Relaxed crystal structures

RbCd(NO2)3 (R3), relaxed in r2SCAN:
{"group": "R3", "cell": {"a": 7.629, "c": 9.182}, "sites": [["Rb", "3a", 0, 0, 0], ["Cd", "3a", 0, 0, 0.4651], ["N", "9b", 0.1721, 0.3877, 0.3086], ["O", "9b", 0.0035, 0.2339, 0.2834], ["O", "9b", 0.1095, 0.7331, 0.4144]]}

KCd(NO2)3 (R3), relaxed in r2SCAN:
{"group": "R3", "cell": {"a": 7.589, "c": 9.03}, "sites": [["K", "3a", 0, 0, 0], ["Cd", "3a", 0, 0, 0.4727], ["N", "9b", 0.1675, 0.388, 0.317], ["O", "9b", -0.0003, 0.2328, 0.2888], ["O", "9b", 0.1148, 0.7389, 0.4256]]}

Mg7Cd3Tl4 (R3), relaxed in r2SCAN:
{"group": "R3", "cell": {"a": 8.918, "c": 14.202}, "sites": [["Tl", "3a", 0, 0, 0], ["Tl", "9b", 0.1367, 0.4268, -0.0033], ["Cd", "9b", 0.8478, 0.5622, -0.0026], ["Mg", "3a", 0, 0, 0.4967], ["Mg", "9b", 0.1478, 0.4289, 0.498], ["Mg", "9b", 0.8675, 0.5764, 0.4972]]}

MgCd (R-3m), relaxed in r2SCAN:
{"group": "R-3m", "cell": {"a": 3.228, "c": 14.439}, "sites": [["Cd", "3a", 0, 0, 0], ["Mg", "3b", 0, 0, 0.5]]}

MgCdW3N6 (R3), relaxed in PBE:
{"group": "R3", "cell": {"a": 5.092, "c": 17.057}, "sites": [["Mg", "3a", 0, 0, 0], ["Cd", "3a", 0, 0, 0.333], ["W", "9b", 0.3384, -0.0015, 0.166], ["N", "9b", 0.677, -0.0006, 0.094], ["N", "9b", 0.673, 0.0106, 0.2381]]}

LiCdRe3N6 (R3), relaxed in PBE:
{"group": "R3", "cell": {"a": 4.904, "c": 17.891}, "sites": [["Li", "3a", 0, 0, 0], ["Cd", "3a", 0, 0, 0.3258], ["Re", "9b", 0.3345, 0.0003, 0.1596], ["N", "9b", 0.6677, -0.0036, 0.0894], ["N", "9b", 0.6699, 0.0027, 0.2296]]}

LiCdRe3N6 (R3), relaxed in r2SCAN:
{"group": "R3", "cell": {"a": 4.876, "c": 17.691}, "sites": [["Li", "3a", 0, 0, 0], ["Cd", "3a", 0, 0, 0.3319], ["Re", "9b", 0.3344, 0.0002, 0.1653], ["N", "9b", 0.6681, -0.0029, 0.0947], ["N", "9b", 0.6695, 0.0028, 0.2359]]}

Li2CdRe2N6 (R3), relaxed in PBE:
{"group": "R3", "cell": {"a": 5.312, "c": 15.748}, "sites": [["Cd", "3a", 0, 0, 0], ["Li", "3a", 0, 0, 0.2301], ["Re", "3a", 0, 0, 0.4359], ["Li", "3a", 0, 0, 0.6226], ["Re", "3a", 0, 0, 0.8166], ["N", "9b", 0.3861, 0.0022, 0.0531], ["N", "9b", 0.7062, 0.0392, 0.8641]]}

Cd2Re6O3N9 (R3), relaxed in r2SCAN:
{"group": "R3", "cell": {"a": 4.875, "c": 36.583}, "sites": [["Cd", "3a", 0, 0, 0], ["Cd", "3a", 0, 0, 0.4911], ["Re", "9b", 0.3345, 0.0012, 0.0797], ["Re", "9b", 0.6687, -0.0002, 0.2477], ["N", "9b", 0.6691, -0.0012, 0.0459], ["N", "9b", 0.665, -0.0029, 0.1135], ["O", "9b", 0.3365, -0.0072, 0.2132], ["N", "9b", 0.3384, 0.0053, 0.2806]]}

CdRe3N6 (R3), relaxed in PBE:
{"group": "R3", "cell": {"a": 4.986, "c": 37.166}, "sites": [["Cd", "3a", 0, 0, 0], ["Cd", "3a", 0, 0, 0.4927], ["Re", "9b", 0.3349, 0.0016, 0.0807], ["Re", "9b", 0.6612, -0.0446, 0.253], ["N", "9b", 0.6702, -0.0013, 0.0481], ["N", "9b", 0.6622, -0.0054, 0.1138], ["N", "3a", 0, 0, 0.2194], ["N", "3a", 0, 0, 0.5502], ["N", "3a", 0, 0, 0.9008], ["N", "9b", 0.3329, -0.0011, 0.2864]]}

MgCdRe3N6 (R3), relaxed in r2SCAN:
{"group": "R3", "cell": {"a": 4.912, "c": 17.64}, "sites": [["Mg", "3a", 0, 0, 0], ["Cd", "3a", 0, 0, 0.3335], ["Re", "9b", 0.3355, -0.0003, 0.1666], ["N", "9b", 0.6738, -0.002, 0.0952], ["N", "9b", 0.6707, 0.0075, 0.2378]]}

CdScRe3N6 (R3), relaxed in PBE:
{"group": "R3", "cell": {"a": 4.963, "c": 17.98}, "sites": [["Sc", "3a", 0, 0, 0], ["Cd", "3a", 0, 0, 0.3313], ["Re", "9b", 0.3344, -0.0021, 0.165], ["N", "9b", 0.6758, 0.0017, 0.0946], ["N", "9b", 0.6686, 0.0088, 0.2351]]}

Li3Mg4Hf9Cd2 (R3), relaxed in r2SCAN:
{"group": "R3", "cell": {"a": 8.981, "c": 16.296}, "sites": [["Cd", "3a", 0, 0, 0.0013], ["Cd", "3a", 0, 0, 0.3333], ["Mg", "3a", 0, 0, 0.6665], ["Li", "9b", 0.3307, -0.0022, 0.0005], ["Mg", "9b", 0.668, -0.0018, 0.0004], ["Hf", "9b", 0.116, 0.215, 0.1682], ["Hf", "9b", 0.4517, 0.2345, 0.1682], ["Hf", "9b", 0.1175, 0.5673, 0.1647]]}

TlBiCd2O6 (R3), relaxed in r2SCAN:
{"group": "R3", "cell": {"a": 5.696, "c": 14.899}, "sites": [["Tl", "3a", 0, 0, 0.152], ["Cd", "3a", 0, 0, 0.3721], ["Cd", "3a", 0, 0, 0.6449], ["Bi", "3a", 0, 0, 0.8628], ["O", "9b", 0.3219, 0.033, 0.2621], ["O", "9b", 0.7161, 1.0031, 0.7679]]}
